Relaxed point defects in ZnGeCs2S4 (C2)

Each is one defect in a periodic cell, named by the atoms that it adds and removes. Nearby atoms may have rearranged, and its site needn't be the most stable one. Unless it was free, the lattice is the bulk crystal's, which may come from another functional.

One S vacancy (Cs12Ge6S23Zn6, charge +2), relaxed in r2SCAN:
47
Lattice="0 -12.3004 0 0.9467 -6.1502 -10.9482 11.2093 -6.1502 0.0243" pbc="T T T"
Zn 1.039 -18.384 -10.925
Zn 4.735 -12.303 -10.905
S 6.744 -17.208 -10.082
S 10.335 -11.068 -9.872
S 3.008 -11.022 -9.91
S 8.92 -19.668 -8.956
S 5.276 -13.459 -8.926
S 1.485 -7.328 -8.847
Ge 10.774 -12.632 -8.517
Cs 3.703 -16.59 -8.36
Ge 7.238 -18.377 -8.253
Cs 11.036 -16.846 -8.16
Ge 3.556 -12.276 -8.154
Cs 7.086 -10.437 -8.169
S 5.521 -7.295 -7.528
S 9.238 -13.673 -7.438
S 1.897 -13.578 -7.403
S 7.73 -17.129 -6.471
S 4.086 -11.106 -6.337
Zn 5.983 -18.428 -5.542
Zn 9.484 -12.731 -5.409
Zn 2.303 -12.358 -5.436
Cs 9.672 -20.058 -5.344
Cs 5.766 -14.16 -5.339
Cs 2.524 -8.081 -5.342
S 8.196 -11.07 -4.591
S 0.568 -11.062 -4.492
S 4.185 -4.968 -4.547
S 6.515 -7.358 -3.607
S 10.462 -13.467 -3.532
S 2.792 -13.507 -3.438
Cs 8.597 -16.655 -2.826
Ge 4.862 -6.119 -2.76
Ge 1.15 -12.218 -2.69
Ge 8.776 -12.193 -2.712
Cs 4.937 -10.574 -2.749
Cs 1.278 -4.301 -2.476
S 7.12 -13.479 -2.018
S 3.277 -7.409 -1.882
S 10.678 -7.282 -1.823
S 5.493 -4.896 -1.007
S 1.776 -11 -0.908
S 9.309 -11.017 -0.929
Cs 7.273 -7.999 -0.193
Cs 3.935 -14.068 -0.086
Zn 7.565 -12.34 0.001
Cs 0.117 -7.855 -0.018

One S vacancy (Cs12Ge6S23Zn6, charge -2), loosely relaxed in r2SCAN:
47
Lattice="0 -12.3004 0 0.9467 -6.1502 -10.9482 11.2093 -6.1502 0.0243" pbc="T T T"
Zn 8.508 -18.533 -10.898
Cs 1.11 -14.328 -10.935
S 2.999 -17.441 -10.841
S 2.941 -10.999 -10.064
S 6.821 -17.192 -9.955
S 10.372 -11.135 -9.922
S 5.241 -13.4 -8.972
S 8.929 -19.734 -8.922
Cs 10.84 -16.673 -8.318
Ge 7.233 -18.48 -8.197
Ge 11.254 -12.547 -8.234
Ge 3.513 -12.177 -8.25
Cs 7.423 -10.615 -8.109
Cs 3.66 -16.547 -7.812
S 1.863 -13.491 -7.584
S 5.546 -7.471 -7.526
S 9.278 -13.575 -7.408
S 4.035 -10.966 -6.477
S 7.689 -17.305 -6.372
S 11.554 -11.089 -6.374
Zn 2.193 -12.249 -5.564
Zn 9.828 -12.369 -5.523
Zn 5.99 -6.374 -5.497
Cs 9.932 -20.261 -5.429
Cs 5.911 -13.925 -5.37
Cs 2.112 -8.036 -5.395
S 11.491 -17.236 -5.078
S 8.075 -11.086 -4.466
S 4.29 -5.038 -4.525
S 2.764 -13.372 -3.625
S 10.333 -13.55 -3.482
S 6.442 -7.58 -3.531
Cs 8.616 -16.683 -2.992
Cs 1.123 -4.223 -2.867
Ge 1.193 -11.703 -2.846
Ge 8.681 -12.293 -2.715
Ge 4.865 -6.224 -2.747
Cs 4.644 -10.596 -2.31
S 10.713 -7.062 -2.005
S 7.006 -13.542 -1.921
S 3.131 -7.356 -1.937
S 5.54 -4.999 -1.021
S 9.312 -11.139 -0.914
Zn 11.2 -18.155 -0.114
Cs 3.801 -14.128 -0.117
Cs 7.688 -7.859 -0.085
Zn 3.746 -6.145 -0.009

One S vacancy (Cs12Ge6S23Zn6, charge +1, atomic moments summing to 0.6 μB), relaxed in r2SCAN:
47
Lattice="0 -12.3004 0 0.9467 -6.1502 -10.9482 11.2093 -6.1502 0.0243" pbc="T T T"
Cs 0.969 -14.075 -10.935
Zn 4.714 -12.34 -10.92
Zn 0.964 -6.154 -10.881
S 6.742 -17.197 -10.067
S 10.368 -11.06 -9.956
S 2.976 -11.064 -9.938
S 8.948 -19.637 -8.961
S 5.244 -13.493 -8.943
S 1.479 -7.318 -8.891
Cs 3.64 -16.656 -8.379
Ge 7.262 -18.368 -8.244
Cs 11.033 -16.723 -8.186
Ge 3.54 -12.289 -8.169
Ge 10.951 -12.257 -8.172
Cs 7.183 -10.497 -8.213
S 9.26 -13.618 -7.519
S 5.577 -7.328 -7.511
S 1.88 -13.576 -7.404
S 7.742 -17.14 -6.447
S 4.089 -11.107 -6.364
Zn 9.469 -12.778 -5.478
Zn 6.007 -6.153 -5.521
Cs 9.681 -20.072 -5.365
Cs 5.825 -14.162 -5.388
Zn 2.311 -12.357 -5.438
Cs 2.455 -8.054 -5.446
S 8.185 -11.09 -4.608
S 4.197 -4.983 -4.564
S 0.575 -11.074 -4.492
S 6.528 -7.355 -3.561
S 10.438 -13.479 -3.547
S 2.817 -13.51 -3.447
Ge 4.85 -6.126 -2.76
Cs 8.633 -16.666 -2.715
Ge 1.151 -12.246 -2.687
Ge 8.753 -12.214 -2.745
Cs 4.932 -10.551 -2.718
Cs 1.267 -4.326 -2.503
S 7.086 -13.482 -2.014
S 3.243 -7.41 -1.918
S 10.694 -7.342 -1.868
S 9.298 -11.028 -0.964
S 5.443 -4.887 -1.009
S 1.743 -11.04 -0.911
Cs 7.439 -7.907 -0.067
Cs 3.806 -14.059 -0.013
Zn 7.556 -12.329 -0.011

One S vacancy (Cs12Ge6S23Zn6, charge -1, atomic moments summing to 0.6 μB), relaxed in r2SCAN:
47
Lattice="0 -12.3004 0 0.9467 -6.1502 -10.9482 11.2093 -6.1502 0.0243" pbc="T T T"
Cs 0.968 -14.135 -10.926
Cs 8.49 -14.023 -10.929
S 6.722 -17.201 -9.987
S 2.939 -10.994 -9.992
S 10.32 -11.009 -9.914
S 8.893 -19.706 -8.956
S 5.185 -13.46 -8.974
Ge 11.274 -12.464 -8.275
Ge 7.216 -18.445 -8.213
Cs 10.895 -16.715 -8.154
Ge 3.514 -12.198 -8.202
Cs 3.506 -16.615 -8.066
Cs 7.363 -10.599 -8.092
S 9.373 -13.567 -7.452
S 1.843 -13.471 -7.483
S 5.514 -7.405 -7.517
S 7.754 -17.293 -6.388
S 11.574 -11.074 -6.397
S 4.091 -11.022 -6.413
Cs 6.066 -14.052 -5.466
Zn 9.851 -12.36 -5.534
Zn 2.3 -12.295 -5.463
Zn 6.007 -6.302 -5.499
Cs 9.938 -20.25 -5.43
Cs 2.2 -7.956 -5.411
S 0.491 -11.045 -4.744
S 8.09 -11.076 -4.507
S 4.304 -4.979 -4.541
S 2.848 -13.545 -3.569
S 10.313 -13.55 -3.503
S 6.494 -7.479 -3.523
Cs 8.614 -16.715 -2.852
Cs 1.132 -4.324 -2.84
Ge 8.67 -12.276 -2.736
Ge 1.242 -12.097 -2.685
Ge 4.868 -6.168 -2.75
Cs 4.823 -10.58 -2.627
S 6.989 -13.525 -1.963
S 3.166 -7.364 -1.953
S 10.71 -7.288 -1.859
S 5.494 -4.968 -0.986
S 9.254 -11.1 -0.933
S 1.884 -11.131 -0.431
Zn 11.038 -18.147 -0.092
Cs 3.838 -14.102 -0.118
Zn 7.504 -12.353 0.016
Zn 3.709 -6.157 -0.001

One Cs vacancy (Cs11Ge6S24Zn6, charge -1), relaxed in r2SCAN:
47
Lattice="0 -12.3004 0 0.9467 -6.1502 -10.9482 11.2093 -6.1502 0.0243" pbc="T T T"
Cs 8.334 -14.062 -10.92
Zn 4.747 -12.315 -10.904
S 6.596 -17.185 -10.008
S 10.404 -11.185 -9.992
S 3.118 -10.927 -9.921
S 8.803 -19.681 -9.028
S 1.431 -7.473 -8.967
S 5.244 -13.475 -8.916
Cs 3.289 -16.534 -8.499
Cs 11 -16.835 -8.443
Ge 7.184 -18.384 -8.225
Ge 10.962 -12.359 -8.198
Ge 3.572 -12.206 -8.164
Cs 7.262 -10.516 -8.176
S 1.865 -13.436 -7.458
S 9.305 -13.618 -7.414
S 5.494 -7.304 -7.442
S 7.835 -17.219 -6.446
S 11.525 -11.104 -6.445
S 4.147 -11.071 -6.33
Cs 9.826 -20.201 -5.467
Zn 6.08 -18.453 -5.469
Cs 6.085 -14.151 -5.468
Zn 9.781 -12.358 -5.479
Cs 2.337 -7.902 -5.468
Zn 2.374 -12.363 -5.449
S 8.011 -11.059 -4.598
S 0.635 -11.099 -4.483
S 4.331 -4.917 -4.484
S 2.841 -13.634 -3.52
S 10.284 -13.442 -3.476
S 6.658 -7.314 -3.5
Ge 8.581 -12.204 -2.769
Cs 4.887 -10.517 -2.761
Ge 1.192 -12.363 -2.734
Ge 4.979 -6.085 -2.706
Cs 1.15 -4.535 -2.495
Cs 8.864 -16.532 -2.43
S 6.904 -13.465 -2.016
S 10.718 -7.47 -1.968
S 3.347 -7.369 -1.909
S 9.046 -10.933 -1.01
S 1.76 -11.196 -0.939
S 5.562 -4.887 -0.919
Cs 3.832 -14.062 -0.016
Zn 7.411 -12.313 -0.026
Zn 11.209 -6.302 0.019

One Zn vacancy (Cs12Ge6S24Zn5, charge -2), loosely relaxed in r2SCAN:
47
Lattice="0 -12.3004 0 0.9467 -6.1502 -10.9482 11.2093 -6.1502 0.0243" pbc="T T T"
Cs 4.17 -20.138 -10.864
Zn 4.713 -12.364 -10.926
S 6.677 -17.188 -10.018
S 2.914 -11.142 -9.995
S 10.376 -10.915 -9.828
S 8.9 -19.64 -8.955
S 5.182 -13.572 -8.968
S 1.409 -7.493 -8.771
Cs 3.3 -16.766 -8.46
Cs 7.258 -10.536 -8.256
Ge 7.227 -18.374 -8.218
Ge 3.514 -12.314 -8.201
Ge 11.015 -12.256 -8.243
Cs 10.997 -16.664 -8.04
S 9.246 -13.473 -7.451
S 5.551 -7.326 -7.452
S 1.86 -13.572 -7.416
S 7.812 -17.199 -6.418
S 4.109 -11.091 -6.443
S 11.561 -11.099 -6.341
Cs 9.863 -20.24 -5.537
Cs 6.086 -14.096 -5.464
Zn 9.796 -12.356 -5.493
Zn 6.081 -6.175 -5.465
Zn 2.365 -12.355 -5.434
Cs 2.3 -7.939 -5.39
S 0.6 -11.097 -4.581
S 8.06 -11.084 -4.481
S 4.357 -4.893 -4.507
S 10.298 -13.578 -3.514
S 2.916 -13.476 -3.479
S 6.602 -7.337 -3.483
Cs 1.162 -4.36 -2.892
Ge 1.147 -12.259 -2.683
Ge 8.648 -12.315 -2.727
Cs 4.901 -10.534 -2.675
Ge 4.935 -6.075 -2.71
Cs 8.851 -16.768 -2.468
S 10.745 -7.487 -2.159
S 6.975 -13.565 -1.96
S 3.253 -7.331 -1.977
S 1.781 -10.912 -1.1
S 9.256 -11.15 -0.93
S 5.493 -4.9 -0.905
Cs 7.993 -7.843 -0.065
Zn 7.447 -12.361 -0.002
Cs 0.002 -8.001 -0.001

One Zn vacancy (Cs12Ge6S24Zn5, charge -1, atomic moments summing to 0.6 μB), loosely relaxed in r2SCAN:
47
Lattice="0 -12.3004 0 0.9467 -6.1502 -10.9482 11.2093 -6.1502 0.0243" pbc="T T T"
Cs 4.267 -20.154 -10.813
Zn 4.733 -12.362 -10.849
S 10.979 -23.355 -10.083
S 6.64 -17.232 -10.058
S 2.973 -11.105 -9.893
S 8.903 -19.652 -9.04
S 5.199 -13.55 -8.878
S 1.626 -7.621 -8.613
Ge 7.223 -18.405 -8.255
Cs 3.41 -16.718 -8.307
Ge 11.254 -12.339 -8.275
Cs 7.23 -10.514 -8.263
Ge 3.536 -12.288 -8.093
Cs 10.987 -16.654 -8.016
S 9.328 -13.348 -7.655
S 5.575 -7.358 -7.444
S 1.878 -13.536 -7.301
S 7.797 -17.206 -6.466
S 11.61 -11.061 -6.432
S 4.124 -11.085 -6.314
Cs 9.801 -20.254 -5.661
Zn 9.813 -12.302 -5.608
Cs 6.091 -14.119 -5.464
Zn 6.081 -6.182 -5.467
Zn 2.348 -12.302 -5.318
Cs 2.36 -7.954 -5.272
S 8.046 -11.079 -4.605
S 0.552 -11.055 -4.501
S 4.37 -4.905 -4.456
S 10.281 -13.542 -3.629
S 6.578 -7.372 -3.496
S 2.822 -13.351 -3.272
Cs 1.173 -4.353 -2.917
Ge 8.628 -12.291 -2.83
Ge 0.895 -12.334 -2.658
Cs 4.926 -10.519 -2.668
Ge 4.94 -6.113 -2.671
Cs 8.745 -16.722 -2.62
S 10.527 -7.618 -2.32
S 6.957 -13.54 -2.044
S 3.254 -7.349 -1.886
S 9.203 -11.11 -1.032
S 5.533 -4.947 -0.867
S 1.172 -11.059 -0.844
Zn 7.436 -12.356 -0.074
Cs 7.893 -7.861 -0.115
Cs 0.006 -7.778 -0.002

One Ge vacancy (Cs12Ge5S24Zn6, charge -4), relaxed in r2SCAN:
47
Lattice="0 -12.3004 0 0.9467 -6.1502 -10.9482 11.2093 -6.1502 0.0243" pbc="T T T"
Cs 4.574 -20.235 -10.841
Cs 8.817 -13.899 -10.659
Zn 12.043 -12.274 -10.649
S 10.407 -23.076 -10.492
S 2.926 -11.172 -10.058
S 6.661 -17.215 -9.919
S 1.656 -7.587 -9.225
S 9.006 -19.591 -8.986
S 5.058 -13.68 -8.986
Ge 7.284 -18.446 -8.175
Cs 2.836 -16.775 -8.174
Cs 10.982 -16.483 -8.195
Ge 3.472 -12.308 -8.232
Cs 7.901 -10.638 -8.238
S 1.731 -13.428 -7.426
S 5.685 -7.504 -7.424
S 9.105 -13.738 -7.19
S 4.11 -11.086 -6.488
S 7.852 -17.333 -6.341
S 11.575 -10.787 -5.86
Cs 1.963 -7.751 -5.752
Zn 9.935 -12.282 -5.74
Cs 6.199 -14.092 -5.565
Cs 9.825 -20.25 -5.367
Zn 2.359 -12.297 -5.45
Zn 6.111 -6.325 -5.443
S 0.675 -10.985 -4.485
S 7.938 -11.049 -4.522
S 4.388 -4.999 -4.522
S 2.873 -13.484 -3.5
S 10.279 -13.501 -3.416
S 6.602 -7.453 -3.43
Cs 8.623 -16.65 -2.814
Ge 8.615 -12.222 -2.797
Ge 1.198 -12.219 -2.664
Cs 4.901 -10.55 -2.735
Ge 4.911 -6.195 -2.724
Cs 1.188 -4.352 -2.633
S 6.928 -13.472 -1.963
S 3.209 -7.444 -2.031
S 10.74 -7.343 -2.025
S 9.146 -10.995 -0.972
S 1.878 -11.052 -0.936
S 5.444 -5.018 -0.916
Cs 11.203 -14.091 -0.069
Zn 7.45 -12.294 -0.01
Zn 3.706 -6.332 -0.012

One Ge vacancy (Cs12Ge5S24Zn6, charge -3, atomic moments summing to 0.6 μB), relaxed in r2SCAN:
47
Lattice="0 -12.3004 0 0.9467 -6.1502 -10.9482 11.2093 -6.1502 0.0243" pbc="T T T"
Zn 4.658 -12.458 -10.935
Cs 8.759 -13.904 -10.774
Zn 11.905 -12.175 -10.706
Cs 4.375 -7.968 -10.732
S 10.29 -22.97 -10.569
S 6.627 -17.227 -9.976
S 2.926 -11.16 -9.991
S 8.941 -19.635 -9.052
S 1.144 -7.516 -9.066
S 5.088 -13.658 -8.965
Cs 7.868 -10.627 -8.257
Ge 7.258 -18.446 -8.234
Cs 2.879 -16.766 -8.153
Cs 10.979 -16.713 -8.211
Ge 3.493 -12.313 -8.17
S 9.63 -13.664 -7.351
S 1.785 -13.473 -7.363
S 5.637 -7.458 -7.438
S 7.851 -17.309 -6.412
S 4.143 -11.107 -6.427
S 11.697 -10.683 -5.788
Cs 6.408 -14.117 -5.68
Zn 10.074 -12.183 -5.678
Cs 2.024 -7.751 -5.64
Zn 6.104 -6.282 -5.462
Zn 2.384 -12.326 -5.385
Cs 9.821 -20.248 -5.315
S 7.992 -11.133 -4.656
S 4.424 -4.944 -4.514
S 0.715 -10.998 -4.39
S 10.258 -13.549 -3.511
S 6.587 -7.437 -3.454
S 2.909 -13.488 -3.418
Ge 8.602 -12.268 -2.86
Cs 8.579 -16.659 -2.838
Cs 4.9 -10.556 -2.74
Ge 4.911 -6.164 -2.723
Ge 1.211 -12.265 -2.599
Cs 1.23 -4.36 -2.602
S 6.892 -13.48 -2.048
S 3.223 -7.431 -2.012
S 10.753 -7.382 -1.931
S 9.108 -11.015 -1.061
S 5.416 -4.983 -0.909
S 1.83 -11.137 -0.801
Cs 11.213 -14.092 -0.124
Zn 7.412 -12.323 -0.076

One interstitial S atom (Cs12Ge6S25Zn6, charge -2), loosely relaxed in r2SCAN:
49
Lattice="0 -12.3004 0 0.9467 -6.1502 -10.9482 11.2093 -6.1502 0.0243" pbc="T T T"
Zn 4.72 -12.302 -10.937
Zn 8.552 -18.635 -10.809
S 10.503 -11.08 -10.035
S 2.988 -11.022 -9.996
S 6.754 -17.234 -9.906
S 1.655 -7.315 -9.073
S 5.169 -13.533 -8.995
S 8.718 -19.891 -8.795
Cs 3.504 -16.69 -8.264
Ge 11.094 -12.334 -8.281
Cs 11.036 -16.858 -8.175
Ge 3.531 -12.231 -8.227
Cs 7.317 -10.746 -8.199
Ge 7.182 -18.453 -8.117
S 9.561 -13.779 -7.627
S 1.905 -13.529 -7.408
S 5.416 -7.287 -7.355
S 11.479 -11.123 -6.472
S 4.056 -10.963 -6.491
S 7.795 -17.223 -6.352
Cs 5.662 -14.317 -5.576
Zn 9.745 -12.587 -5.578
Cs 9.867 -20.235 -5.5
Zn 2.366 -12.239 -5.491
Cs 2.21 -7.795 -5.404
Zn 5.985 -6.102 -5.416
S 7.681 -11.894 -5.054
S 0.668 -10.912 -4.55
S 4.164 -4.895 -4.47
S 2.878 -13.427 -3.537
S 10.404 -13.268 -3.441
S 6.633 -7.134 -3.425
Cs 5.197 -10.382 -3.119
S 8.735 -9.729 -2.91
Ge 1.273 -12.098 -2.763
Ge 8.668 -11.917 -2.777
Cs 8.64 -16.399 -2.729
Ge 4.886 -6.01 -2.687
Cs 0.984 -4.228 -2.451
S 6.969 -13.233 -1.96
S 10.759 -7.121 -2.026
S 3.3 -7.37 -1.93
S 1.963 -10.989 -0.966
S 5.473 -4.813 -0.905
S 9.583 -11.587 -0.401
Cs 3.958 -13.953 -0.083
Cs 7.767 -8.206 -0.063
Zn 0.162 -12.241 -0.047
Cs 0.286 -8.046 -0.011

One interstitial S atom (Cs12Ge6S25Zn6, charge -1, atomic moments summing to 0.6 μB), relaxed in r2SCAN:
49
Lattice="0 -12.3004 0 0.9467 -6.1502 -10.9482 11.2093 -6.1502 0.0243" pbc="T T T"
Cs 1.343 -14.29 -10.912
Zn 8.52 -18.64 -10.762
S 6.795 -17.224 -9.96
S 10.495 -11.063 -10.023
S 3.024 -11.003 -9.992
S 5.125 -13.583 -9.026
S 1.517 -7.366 -8.999
S 8.776 -19.846 -8.79
Cs 7.125 -10.587 -8.506
Cs 3.501 -16.676 -8.152
Ge 3.508 -12.262 -8.231
Ge 11.028 -12.272 -8.218
Ge 7.205 -18.425 -8.137
Cs 11.021 -16.716 -8.047
S 9.381 -13.576 -7.525
S 1.821 -13.505 -7.46
S 5.433 -7.26 -7.41
S 4.068 -11.057 -6.46
S 7.813 -17.201 -6.378
S 11.561 -11.071 -6.434
Zn 9.617 -12.207 -5.552
Cs 9.778 -20.307 -5.49
Zn 6.015 -18.402 -5.455
Cs 6.137 -14.045 -5.515
Zn 2.359 -12.34 -5.494
Cs 2.275 -7.845 -5.448
S 7.718 -11.016 -5.33
S 0.666 -11.017 -4.504
S 4.295 -4.792 -4.493
S 10.295 -13.303 -3.577
S 2.879 -13.543 -3.546
S 6.572 -7.252 -3.502
Cs 5.059 -10.5 -2.983
S 8.556 -10.047 -2.989
Cs 8.684 -16.584 -2.74
Ge 1.26 -12.246 -2.749
Ge 4.902 -6.019 -2.741
Cs 1.108 -4.305 -2.669
Ge 8.906 -12.094 -2.337
S 3.246 -7.308 -2.003
S 10.752 -7.282 -1.981
S 7.087 -13.34 -1.945
S 1.93 -11.134 -0.945
S 5.518 -4.882 -0.938
S 9.688 -11.617 -0.297
Cs 7.702 -8.095 -0.087
Cs 3.873 -14.016 -0.025
Zn 0.098 -12.326 -0.014
Zn 3.766 -6.167 -0.015

One interstitial Cs atom (Cs13Ge6S24Zn6, charge +1), relaxed in r2SCAN:
49
Lattice="0 -12.3004 0 0.9467 -6.1502 -10.9482 11.2093 -6.1502 0.0243" pbc="T T T"
Cs 8.21 -14.143 -10.883
Zn 4.762 -12.309 -10.849
Cs 11.837 -20.385 -10.618
S 10.207 -11.355 -10.195
S 6.556 -17.27 -10.055
S 3.032 -11.009 -9.878
S 1.359 -7.54 -9.152
S 8.862 -19.604 -8.934
S 5.293 -13.461 -8.878
Cs 3.517 -16.693 -8.402
Ge 10.847 -12.496 -8.396
Ge 7.162 -18.348 -8.212
Cs 7.359 -10.508 -8.228
Cs 10.963 -16.739 -8.121
Ge 3.693 -12.133 -8.107
S 9.244 -13.697 -7.442
S 5.549 -7.336 -7.396
S 2.003 -13.315 -7.298
S 11.426 -11.164 -6.734
S 7.69 -17.074 -6.469
S 4.305 -10.816 -6.432
Zn 5.984 -18.356 -5.474
Zn 9.81 -12.421 -5.536
Cs 2.355 -7.836 -5.53
Cs 9.301 -20.117 -5.43
Cs 6.089 -14 -5.44
Zn 2.546 -11.901 -5.416
Cs 1.527 -15.256 -4.793
S 8.105 -11.101 -4.575
S 0.632 -10.894 -4.549
S 4.229 -4.873 -4.454
S 10.354 -13.478 -3.489
S 6.608 -7.167 -3.488
S 3.24 -12.893 -3.381
Ge 8.626 -12.278 -2.756
Cs 8.711 -16.654 -2.711
Ge 1.296 -12.012 -2.744
Ge 4.894 -6.02 -2.655
Cs 5.232 -10.298 -2.611
S 11.002 -7.428 -2.177
S 7.003 -13.586 -1.982
Cs 0.991 -4.856 -1.923
S 3.345 -7.393 -1.847
S 9.033 -11.013 -0.957
S 1.564 -10.886 -0.866
S 5.463 -4.797 -0.902
Zn 11.162 -6.305 -0.116
Cs 3.682 -14.042 -0.011
Zn 7.379 -12.384 -0.011

One interstitial Zn atom (Cs12Ge6S24Zn7, charge +2), relaxed in r2SCAN:
49
Lattice="0 -12.3004 0 0.9467 -6.1502 -10.9482 11.2093 -6.1502 0.0243" pbc="T T T"
Cs 4.563 -20.251 -10.88
Cs 0.98 -14.187 -10.909
Zn 11.948 -12.466 -10.922
Zn 4.743 -12.389 -10.898
Cs 8.202 -14.056 -10.365
S 6.455 -17.19 -9.989
S 2.99 -11.094 -10.028
S 10.33 -11.116 -9.907
S 8.902 -19.531 -9.267
S 1.335 -7.452 -8.996
S 5.187 -13.545 -8.903
Ge 7.245 -18.4 -8.279
Cs 3.516 -16.724 -8.216
Cs 11.024 -16.666 -8.176
Ge 3.521 -12.258 -8.208
Cs 7.218 -10.515 -8.221
Ge 11 -12.249 -8.11
S 1.853 -13.544 -7.516
S 5.694 -7.451 -7.428
S 9.335 -13.372 -7.128
S 7.913 -17.274 -6.478
S 4.052 -11.097 -6.387
S 0.586 -4.891 -6.425
Cs 10.048 -20.209 -6.029
Cs 6.046 -14.187 -5.509
Zn 2.295 -12.387 -5.521
Cs 2.468 -7.953 -5.533
Zn 6.287 -6.323 -5.472
Zn 10.09 -12.138 -5.313
S 0.456 -11.177 -4.619
S 8.368 -10.596 -4.421
S 4.615 -5.108 -4.416
S 2.68 -13.646 -3.573
S 6.781 -7.589 -3.439
S 10.375 -13.285 -3.301
Ge 0.989 -12.408 -2.874
Cs 4.651 -10.628 -2.793
Cs 8.645 -16.603 -2.731
Ge 8.655 -12.054 -2.721
Zn 8.65 -8.909 -2.723
Cs 1.431 -4.473 -2.664
Ge 5.092 -6.264 -2.596
S 6.933 -13.283 -2.147
S 10.501 -7.572 -2.01
S 3.391 -7.491 -1.899
S 1.471 -11.257 -1.051
S 8.939 -10.596 -1.021
S 5.632 -5.029 -0.856
Zn 7.211 -12.137 -0.132

One interstitial Zn atom (Cs12Ge6S24Zn7, charge +1, atomic moments summing to 0.6 μB), relaxed in r2SCAN:
49
Lattice="0 -12.3004 0 0.9467 -6.1502 -10.9482 11.2093 -6.1502 0.0243" pbc="T T T"
Cs 4.609 -20.256 -10.894
Cs 0.965 -14.137 -10.9
Zn 4.656 -12.348 -10.938
Cs 8.186 -14.021 -10.566
S 6.561 -17.244 -9.958
S 2.917 -11.077 -9.998
S 10.341 -11.14 -9.97
S 8.906 -19.652 -9.12
S 5.165 -13.537 -8.972
S 1.366 -7.459 -9.047
Ge 7.252 -18.456 -8.212
Cs 3.512 -16.745 -8.23
Cs 10.986 -16.685 -8.19
Ge 3.523 -12.251 -8.208
Ge 10.985 -12.299 -8.183
Cs 7.253 -10.537 -8.201
S 1.88 -13.534 -7.444
S 5.647 -7.457 -7.391
S 9.326 -13.477 -7.261
S 7.895 -17.3 -6.423
S 4.132 -11.075 -6.422
S 11.691 -11.086 -6.442
Cs 10.079 -20.156 -5.813
Cs 6.04 -14.145 -5.51
Zn 2.379 -12.327 -5.483
Cs 2.428 -7.95 -5.53
Zn 9.972 -12.248 -5.386
Zn 6.212 -6.308 -5.42
S 0.626 -11.038 -4.573
S 8.266 -10.784 -4.451
S 4.479 -5.006 -4.522
S 2.848 -13.524 -3.516
S 10.367 -13.389 -3.374
S 6.693 -7.471 -3.359
Ge 1.139 -12.281 -2.801
Cs 8.644 -16.66 -2.741
Ge 8.653 -12.175 -2.715
Cs 4.762 -10.541 -2.702
Zn 8.659 -9.006 -2.699
Ge 4.948 -6.156 -2.672
Cs 1.327 -4.384 -2.739
S 6.936 -13.394 -2.076
S 10.58 -7.451 -2.117
S 3.24 -7.392 -1.959
S 9.057 -10.825 -0.957
S 1.6 -11.144 -0.939
S 5.472 -4.917 -0.906
Zn 7.33 -12.273 -0.052
Zn 11.066 -6.302 -0.043

One interstitial Ge atom (Cs12Ge7S24Zn6, charge +2), loosely relaxed in r2SCAN:
49
Lattice="0 -12.3004 0 0.9467 -6.1502 -10.9482 11.2093 -6.1502 0.0243" pbc="T T T"
Cs 1.049 -14.177 -10.939
S 6.591 -17.253 -10.158
Cs 8.235 -14.116 -10.123
S 3.046 -11.076 -10.042
S 10.291 -11.012 -9.969
S 8.823 -19.712 -9.118
S 1.106 -7.459 -8.98
S 5.139 -13.598 -8.947
Cs 3.482 -16.727 -8.395
Ge 7.195 -18.405 -8.34
Cs 7.044 -10.419 -8.328
Cs 11.011 -16.753 -8.155
Ge 3.51 -12.275 -8.229
Ge 10.886 -12.11 -8.131
S 1.814 -13.522 -7.52
S 5.499 -7.3 -7.537
S 9.136 -13.058 -7.083
S 7.82 -17.177 -6.591
S 0.585 -4.794 -6.467
S 4.061 -11.114 -6.408
Cs 9.984 -20.138 -5.875
Zn 6.127 -18.448 -5.597
Cs 2.496 -7.924 -5.581
Cs 5.985 -14.166 -5.516
Zn 2.296 -12.379 -5.533
Zn 10.203 -12.114 -5.295
S 0.516 -11.122 -4.582
S 4.502 -4.985 -4.422
S 8.527 -10.494 -4.079
S 6.693 -7.508 -3.711
S 2.711 -13.633 -3.575
S 10.52 -13.404 -3.428
Ge 1.038 -12.39 -2.865
Cs 8.622 -16.633 -2.787
Cs 4.735 -10.65 -2.765
Ge 5.07 -6.263 -2.697
Ge 8.894 -12.196 -2.589
Cs 1.408 -4.458 -2.646
Ge 8.421 -8.935 -2.28
S 7.09 -13.361 -2.151
S 3.38 -7.5 -1.972
S 10.466 -7.53 -2.031
S 1.497 -11.316 -0.997
S 5.678 -5.13 -0.902
S 9.416 -11.108 -0.728
Zn 7.432 -12.318 -0.071
Cs 3.691 -14.126 -0.033
Zn 3.808 -6.279 -0.004
Zn 10.927 -6.304 0.021

One interstitial Ge atom (Cs12Ge7S24Zn6, charge +3, atomic moments summing to 0.7 μB), relaxed in r2SCAN:
49
Lattice="0 -12.3004 0 0.9467 -6.1502 -10.9482 11.2093 -6.1502 0.0243" pbc="T T T"
Cs 4.54 -20.289 -10.895
Cs 1.015 -14.179 -10.881
Zn 4.762 -12.44 -10.909
Zn 11.866 -12.444 -10.887
Cs 8.237 -14.131 -10.155
S 6.462 -17.237 -10.107
S 3.023 -11.118 -10.039
S 10.293 -11.041 -9.9
S 8.847 -19.627 -9.256
S 1.166 -7.472 -8.984
S 5.168 -13.604 -8.925
Cs 3.478 -16.738 -8.352
Ge 7.217 -18.398 -8.349
Cs 7.11 -10.462 -8.284
Cs 11.059 -16.745 -8.162
Ge 3.528 -12.292 -8.22
Ge 10.928 -12.166 -8.091
S 1.853 -13.564 -7.511
S 5.608 -7.37 -7.48
S 9.215 -13.168 -7.038
S 7.886 -17.202 -6.594
S 4.066 -11.122 -6.404
S 0.633 -4.855 -6.424
Cs 10.03 -20.168 -6.028
Zn 6.214 -18.462 -5.6
Cs 5.979 -14.191 -5.558
Cs 2.542 -7.952 -5.592
Zn 2.303 -12.39 -5.546
Zn 10.267 -12.188 -5.268
S 0.476 -11.148 -4.627
S 4.613 -5.048 -4.395
S 8.518 -10.454 -4.205
S 2.684 -13.637 -3.574
S 6.743 -7.549 -3.605
S 10.49 -13.313 -3.287
Ge 1.018 -12.379 -2.908
Cs 8.635 -16.577 -2.757
Cs 4.637 -10.641 -2.784
Ge 8.782 -12.113 -2.654
Ge 5.092 -6.265 -2.609
Cs 1.478 -4.46 -2.642
Ge 8.522 -8.891 -2.467
S 6.995 -13.28 -2.22
S 10.458 -7.576 -2.01
S 3.394 -7.495 -1.943
S 1.417 -11.307 -1.032
S 9.123 -10.795 -0.853
S 5.697 -5.118 -0.845
Zn 7.228 -12.257 -0.143
